Relaxed point defects in CaSb2Te4 (R-3m)

Each is one defect in a periodic cell, named by the atoms that it adds and removes. Nearby atoms may have rearranged, and its site needn't be the most stable one. Unless it was free, the lattice is the bulk crystal's, which may come from another functional.

One Sb vacancy (Ca9Sb17Te36, net moment 1 μB), relaxed in r2SCAN+rVV10:
62
Lattice="6.5113 11.2779 0 -19.5338 -11.2779 0 -2.1704 1.2531 14.1203" pbc="T T T"
Ca -17.355 -7.548 0.018
Ca -15.113 -3.742 0.006
Ca -10.836 -3.731 0.023
Ca -13.009 0.011 0.048
Ca -8.69 0.007 0.024
Ca -2.162 3.768 0.001
Te -8.558 -2.538 1.823
Te -15.168 -6.276 1.924
Te -12.994 -2.496 1.937
Te -10.849 1.252 1.942
Te -6.518 1.27 1.907
Te -2.179 1.284 1.896
Te -4.341 5.024 1.895
Te 0.03 5.021 1.892
Te 2.259 8.826 1.945
Sb -8.755 2.515 3.827
Sb -2.179 6.292 3.823
Sb 4.126 9.953 3.824
Sb -13.074 -5 3.885
Sb -6.652 -1.28 3.852
Sb -4.373 2.518 3.917
Sb 2.077 6.196 3.925
Sb -0.087 2.399 4.098
Te -11.012 -1.219 4.296
Te -17.421 -7.535 5.549
Te -15.249 -3.758 5.523
Te -4.407 -0.016 5.517
Te -6.526 3.767 5.543
Te -2.189 3.808 5.539
Te -0.038 7.512 5.528
Te -10.841 -3.747 5.581
Te -8.754 -0.034 5.574
Te -15.178 -6.258 8.555
Te -13.007 -2.457 8.553
Te -8.662 -2.498 8.6
Te -6.501 1.242 8.565
Te -10.861 1.251 8.563
Te -2.13 1.251 8.551
Te -4.308 5.034 8.562
Te 0.017 5.026 8.581
Te 2.183 8.78 8.579
Sb -19.523 -8.764 10.218
Sb -17.342 -5.004 10.218
Sb -13.014 -4.996 10.185
Sb -15.174 -1.237 10.21
Sb -10.853 -1.241 10.227
Sb -6.494 -1.245 10.241
Sb -8.673 2.507 10.202
Sb -4.311 2.504 10.196
Sb -2.16 6.274 10.232
Te -17.343 -7.517 12.216
Te -15.153 -3.753 12.212
Te -10.853 -3.757 12.209
Te -13.017 0.016 12.224
Te -8.652 0.024 12.228
Te -4.319 0.026 12.227
Te -6.491 3.785 12.174
Te -2.166 3.754 12.219
Te 0.063 7.519 12.241
Ca -6.49 1.314 14.108
Ca -8.662 5.016 14.102
Ca -2.149 8.743 14.065
